Crystal record: K2YO6I (Fm-3m)

The starting structure is a guess, made by putting other elements into another crystal's structure, and relaxing or resizing it with learned potentials.

Our DFT code relaxed the cell in HSE06, with our DFT code's soft PAW datasets, plane waves to 420 eV, Gaussian smearing of 0.02 eV. A copy was also relaxed with r2SCAN (our DFT code), the machine-learned potential MACE-MPA-0 and r2SCAN+D3(BJ) (our DFT code).

Computing times, on virtual CPUs of a shared AMD EPYC server
Method | k-points | One run
HSE06 (our DFT code) | 6×6×6 | 32 s on 4 CPUs
HSE06 (VASP) | 3×3×3 | not given
r2SCAN (our DFT code) | 6×6×6 | 21 s on 1 CPU
r2SCAN+D3(BJ) (our DFT code) | 6×6×6 | 11 s on 1 CPU
HSE12 (our DFT code) | 3×3×3 | 29 s on 1 CPU
MACE-MPA-0 | n/a | under 1 s on 1 CPU
One run is the wall time to compute the 10-atom cell from scratch, at fixed geometry with those k-points, plus any analysis of its bands, orbitals and charges, which differs between methods. Semilocal runs correct the energies, forces and stresses of HSE06 (VASP) for a coarse k-mesh, and a single run's time leaves them out.

Spin-orbit coupling is left out of the properties listed below, though the crystal holds I. The formation energy's elemental references include the I2 molecule.

{"space_group": "Fm-3m (No. 225)", "abc_angstrom": [8.215, 8.215, 8.215], "angles": [90, 90, 90], "sites": [["O", "24e", 0, 0, 0.2724], ["K", "8c", 0.25, 0.25, 0.25], ["Y", "4a", 0, 0, 0], ["I", "4b", 0, 0, 0.5]]}

Y has 6 O at 2.24 Å; I has 6 O at 1.87 Å.

Property | Method and value
Band gap (eV) | HSE06 gives 4.40, r2SCAN gives 3.08, r2SCAN+D3(BJ) gives 3.16
Formation energy (eV/atom) | HSE06 gives −1.735, r2SCAN gives −1.915, MACE-MPA-0 gives −1.874, r2SCAN+D3(BJ) gives −1.990
Volume per atom (Å³) | HSE06 gives 13.86, r2SCAN gives 13.92, MACE-MPA-0 gives 14.60, r2SCAN+D3(BJ) gives 13.78
Bulk modulus (GPa) | MACE-MPA-0 gives 110
Harmonic-mean electron mass (m_e) | r2SCAN gives 0.551, r2SCAN+D3(BJ) gives 0.547
Shear modulus (GPa) | MACE-MPA-0 gives 67
Debye temperature from elasticity (K) | MACE-MPA-0 gives 526

In HSE06 the gap is nearly direct; the valence edge is mainly O p.

At 0 K, PBEsol in our DFT code finds no imaginary vibration at the zone centre.